Relaxed structures from a DFT study of CH2CHCH adsorbed on Mo(110)

They can include metastable forms and reference structures, such as a clean host or a free molecule. Learned potentials proposed many of the starting structures, and made any amorphous part.

A slab (C3H4Mo64), relaxed in rev-vdW-DF2 with the first 32 atoms held:
71
Lattice="10.9074 0 0 -3.6358 10.2836 0 0 0 22.5" pbc="T T F"
Mo 0 0 6
Mo 2.727 0 6
Mo 5.454 0 6
Mo 8.181 0 6
Mo -0.909 2.571 6
Mo 1.818 2.571 6
Mo 4.545 2.571 6
Mo 7.272 2.571 6
Mo -1.818 5.142 6
Mo 0.909 5.142 6
Mo 3.636 5.142 6
Mo 6.363 5.142 6
Mo -2.727 7.713 6
Mo 0 7.713 6
Mo 2.727 7.713 6
Mo 5.454 7.713 6
Mo 0.909 1.285 8.226
Mo 3.636 1.285 8.226
Mo 6.363 1.285 8.226
Mo 9.089 1.285 8.226
Mo 0 3.856 8.226
Mo 2.727 3.856 8.226
Mo 5.454 3.856 8.226
Mo 8.181 3.856 8.226
Mo -0.909 6.427 8.226
Mo 1.818 6.427 8.226
Mo 4.545 6.427 8.226
Mo 7.272 6.427 8.226
Mo -1.818 8.998 8.226
Mo 0.909 8.998 8.226
Mo 3.636 8.998 8.226
Mo 6.363 8.998 8.226
Mo 3.655 5.158 10.441
Mo -0.915 10.261 10.442
Mo 7.267 10.264 10.445
Mo 5.444 0.003 10.47
Mo 8.181 0.002 10.461
Mo -0.895 2.567 10.473
Mo 1.83 2.55 10.469
Mo 4.535 2.578 10.485
Mo 7.275 2.576 10.461
Mo 0.905 5.138 10.465
Mo 6.371 5.139 10.463
Mo 9.089 5.14 10.459
Mo -0.003 7.71 10.456
Mo 2.723 7.709 10.458
Mo 5.454 7.714 10.469
Mo 8.175 7.701 10.467
Mo 6.426 1.244 12.609
Mo 0.965 1.301 12.629
Mo 9.088 1.287 12.594
Mo 5.446 3.827 12.631
Mo 8.179 3.84 12.611
Mo -0.057 3.894 12.631
Mo 2.67 3.905 12.65
Mo -0.91 6.432 12.602
Mo 1.814 6.442 12.604
Mo 4.532 6.44 12.589
Mo 7.267 6.413 12.598
Mo -1.8 9.024 12.602
Mo 0.914 8.997 12.612
Mo 3.648 8.992 12.607
Mo 6.383 9.002 12.598
Mo 3.725 1.25 12.684
C 3.844 2.789 14.209
C 1.35 2.909 14.374
H 1.243 1.774 14.58
H 4.795 3.132 14.71
C 2.677 3.379 14.801
H 0.521 3.422 14.913
H 2.746 4.144 15.582

A slab (C3H4Mo64), relaxed in rev-vdW-DF2 with the first 32 atoms held:
71
Lattice="10.9074 0 0 -3.6358 10.2836 0 0 0 22.5" pbc="T T F"
Mo 0 0 6
Mo 2.727 0 6
Mo 5.454 0 6
Mo 8.181 0 6
Mo -0.909 2.571 6
Mo 1.818 2.571 6
Mo 4.545 2.571 6
Mo 7.272 2.571 6
Mo -1.818 5.142 6
Mo 0.909 5.142 6
Mo 3.636 5.142 6
Mo 6.363 5.142 6
Mo -2.727 7.713 6
Mo 0 7.713 6
Mo 2.727 7.713 6
Mo 5.454 7.713 6
Mo 0.909 1.285 8.226
Mo 3.636 1.285 8.226
Mo 6.363 1.285 8.226
Mo 9.089 1.285 8.226
Mo 0 3.856 8.226
Mo 2.727 3.856 8.226
Mo 5.454 3.856 8.226
Mo 8.181 3.856 8.226
Mo -0.909 6.427 8.226
Mo 1.818 6.427 8.226
Mo 4.545 6.427 8.226
Mo 7.272 6.427 8.226
Mo -1.818 8.998 8.226
Mo 0.909 8.998 8.226
Mo 3.636 8.998 8.226
Mo 6.363 8.998 8.226
Mo 2.743 0.009 10.445
Mo 8.175 0.003 10.448
Mo 6.355 5.111 10.433
Mo 1.816 2.567 10.463
Mo 4.541 2.563 10.47
Mo 7.269 2.569 10.462
Mo 9.997 2.57 10.459
Mo 0.905 5.138 10.454
Mo 3.64 5.141 10.46
Mo 9.076 5.137 10.473
Mo -0.008 7.723 10.469
Mo 2.731 7.716 10.453
Mo 5.464 7.695 10.473
Mo 8.18 7.7 10.472
Mo -3.625 10.275 10.472
Mo 1.822 10.281 10.468
Mo 0.909 1.298 12.6
Mo 3.62 1.289 12.594
Mo 6.366 1.279 12.598
Mo 9.081 1.3 12.605
Mo 0.014 3.856 12.613
Mo 2.735 3.853 12.603
Mo 5.482 3.869 12.594
Mo 8.182 3.883 12.611
Mo -0.804 6.385 12.632
Mo 1.864 6.399 12.591
Mo 4.55 6.425 12.599
Mo 0.922 8.984 12.611
Mo 3.617 8.991 12.614
Mo 6.262 9.064 12.613
Mo 7.287 6.458 12.688
Mo -1.832 8.981 12.691
C 7.563 8.028 14.164
C -0.901 7.887 14.518
H -0.93 6.745 14.636
H 6.648 8.567 14.598
C -2.175 8.493 14.849
H -0.026 8.263 15.07
H -2.233 9.3 15.586

A slab (C3H4Mo64), relaxed in rev-vdW-DF2 with the first 32 atoms held:
71
Lattice="10.9074 0 0 -3.6358 10.2836 0 0 0 22.5" pbc="T T F"
Mo 0 0 6
Mo 2.727 0 6
Mo 5.454 0 6
Mo 8.181 0 6
Mo -0.909 2.571 6
Mo 1.818 2.571 6
Mo 4.545 2.571 6
Mo 7.272 2.571 6
Mo -1.818 5.142 6
Mo 0.909 5.142 6
Mo 3.636 5.142 6
Mo 6.363 5.142 6
Mo -2.727 7.713 6
Mo 0 7.713 6
Mo 2.727 7.713 6
Mo 5.454 7.713 6
Mo 0.909 1.285 8.226
Mo 3.636 1.285 8.226
Mo 6.363 1.285 8.226
Mo 9.089 1.285 8.226
Mo 0 3.856 8.226
Mo 2.727 3.856 8.226
Mo 5.454 3.856 8.226
Mo 8.181 3.856 8.226
Mo -0.909 6.427 8.226
Mo 1.818 6.427 8.226
Mo 4.545 6.427 8.226
Mo 7.272 6.427 8.226
Mo -1.818 8.998 8.226
Mo 0.909 8.998 8.226
Mo 3.636 8.998 8.226
Mo 6.363 8.998 8.226
Mo 1.834 2.589 10.444
Mo 4.552 2.572 10.447
Mo 7.269 2.574 10.448
Mo 2.72 0.007 10.471
Mo -0.885 2.562 10.485
Mo -1.815 5.14 10.458
Mo 0.91 5.148 10.46
Mo 3.639 5.142 10.477
Mo 6.362 5.142 10.462
Mo -0.005 7.711 10.452
Mo 2.725 7.71 10.47
Mo 5.455 7.697 10.455
Mo 8.174 7.712 10.469
Mo 1.818 10.282 10.453
Mo 4.545 10.276 10.466
Mo 7.261 10.275 10.471
Mo 3.652 1.265 12.608
Mo 6.334 1.286 12.599
Mo 9.016 1.302 12.631
Mo -0.069 3.837 12.642
Mo 2.764 3.841 12.581
Mo 8.174 3.849 12.604
Mo 5.47 3.851 12.603
Mo -0.904 6.408 12.614
Mo 1.808 6.423 12.591
Mo 4.555 6.436 12.61
Mo 7.266 6.454 12.601
Mo -1.733 8.937 12.599
Mo 0.913 8.991 12.615
Mo 3.628 8.979 12.578
Mo 1 1.278 12.712
Mo 6.412 9.035 12.656
C 10.303 0.483 14.164
C 0.607 2.651 14.573
H -0.345 3.285 14.634
H 6.577 9.734 14.643
C 0.376 1.248 14.875
H 1.414 3.104 15.162
H 1.002 0.77 15.637

A slab (C3H4Mo64), relaxed in rev-vdW-DF2 with the first 32 atoms held:
71
Lattice="10.9074 0 0 -3.6358 10.2836 0 0 0 22.5" pbc="T T F"
Mo 0 0 6
Mo 2.727 0 6
Mo 5.454 0 6
Mo 8.181 0 6
Mo -0.909 2.571 6
Mo 1.818 2.571 6
Mo 4.545 2.571 6
Mo 7.272 2.571 6
Mo -1.818 5.142 6
Mo 0.909 5.142 6
Mo 3.636 5.142 6
Mo 6.363 5.142 6
Mo -2.727 7.713 6
Mo 0 7.713 6
Mo 2.727 7.713 6
Mo 5.454 7.713 6
Mo 0.909 1.285 8.226
Mo 3.636 1.285 8.226
Mo 6.363 1.285 8.226
Mo 9.089 1.285 8.226
Mo 0 3.856 8.226
Mo 2.727 3.856 8.226
Mo 5.454 3.856 8.226
Mo 8.181 3.856 8.226
Mo -0.909 6.427 8.226
Mo 1.818 6.427 8.226
Mo 4.545 6.427 8.226
Mo 7.272 6.427 8.226
Mo -1.818 8.998 8.226
Mo 0.909 8.998 8.226
Mo 3.636 8.998 8.226
Mo 6.363 8.998 8.226
Mo -1.799 5.16 10.436
Mo 1.801 10.248 10.433
Mo 2.726 0.001 10.461
Mo 10.903 0.001 10.452
Mo 1.818 2.576 10.465
Mo 4.553 2.563 10.478
Mo 7.26 2.553 10.453
Mo 9.989 2.59 10.481
Mo 0.923 5.138 10.467
Mo 3.639 5.137 10.464
Mo 6.374 5.129 10.482
Mo -0.005 7.706 10.47
Mo 2.726 7.707 10.465
Mo 5.452 7.71 10.457
Mo 8.174 7.719 10.452
Mo 4.529 10.279 10.474
Mo 9.154 1.235 12.615
Mo 0.915 1.273 12.6
Mo 3.639 1.293 12.608
Mo 2.737 3.847 12.612
Mo -0.924 6.445 12.564
Mo 1.825 6.422 12.601
Mo 4.545 6.422 12.605
Mo 7.251 6.476 12.601
Mo -1.817 9.012 12.604
Mo 0.929 9.007 12.596
Mo 3.626 9.011 12.602
Mo 6.374 8.982 12.612
Mo 6.316 1.287 12.659
Mo 0.005 3.827 12.656
Mo 5.462 3.88 12.65
Mo 8.212 3.892 12.672
C 6.836 2.801 14.16
C 8.282 2.612 14.396
H 8.683 1.561 14.611
C 9.199 3.717 14.697
H 6.244 3.297 14.964
H -0.676 3.402 14.959
H 8.855 4.558 15.307

A slab (C3H4Mo64), relaxed in rev-vdW-DF2 with the first 32 atoms held:
71
Lattice="10.9074 0 0 -3.6358 10.2836 0 0 0 22.5" pbc="T T F"
Mo 0 0 6
Mo 2.727 0 6
Mo 5.454 0 6
Mo 8.181 0 6
Mo -0.909 2.571 6
Mo 1.818 2.571 6
Mo 4.545 2.571 6
Mo 7.272 2.571 6
Mo -1.818 5.142 6
Mo 0.909 5.142 6
Mo 3.636 5.142 6
Mo 6.363 5.142 6
Mo -2.727 7.713 6
Mo 0 7.713 6
Mo 2.727 7.713 6
Mo 5.454 7.713 6
Mo 0.909 1.285 8.226
Mo 3.636 1.285 8.226
Mo 6.363 1.285 8.226
Mo 9.089 1.285 8.226
Mo 0 3.856 8.226
Mo 2.727 3.856 8.226
Mo 5.454 3.856 8.226
Mo 8.181 3.856 8.226
Mo -0.909 6.427 8.226
Mo 1.818 6.427 8.226
Mo 4.545 6.427 8.226
Mo 7.272 6.427 8.226
Mo -1.818 8.998 8.226
Mo 0.909 8.998 8.226
Mo 3.636 8.998 8.226
Mo 6.363 8.998 8.226
Mo -1.816 5.15 10.449
Mo 0.887 5.162 10.44
Mo 5.479 7.723 10.442
Mo 1.803 2.555 10.454
Mo 4.538 2.565 10.475
Mo 7.267 2.578 10.461
Mo 9.99 2.571 10.452
Mo 3.657 5.149 10.47
Mo 6.375 5.154 10.451
Mo -2.712 7.716 10.468
Mo 0.015 7.711 10.473
Mo 2.745 7.695 10.488
Mo -0.896 10.277 10.475
Mo 1.811 10.282 10.466
Mo 4.541 10.28 10.461
Mo 7.271 10.281 10.466
Mo 2.575 3.809 12.522
Mo 0.878 1.253 12.579
Mo 6.42 1.261 12.596
Mo 9.093 1.277 12.61
Mo -0.055 3.859 12.601
Mo 8.178 3.855 12.6
Mo -0.871 6.423 12.604
Mo 7.287 6.427 12.59
Mo -1.804 9.021 12.609
Mo 0.93 9.031 12.61
Mo 3.632 8.998 12.592
Mo 6.355 8.959 12.591
Mo 3.701 1.359 12.687
Mo 5.501 3.858 12.666
Mo 1.81 6.415 12.685
Mo 4.522 6.357 12.702
C 3.916 3.261 14.109
C 3.41 5.805 14.522
C 4.315 4.595 14.58
H 2.333 5.565 14.748
H 4.076 2.424 14.828
H 3.725 6.591 15.227
H 5.038 4.636 15.408
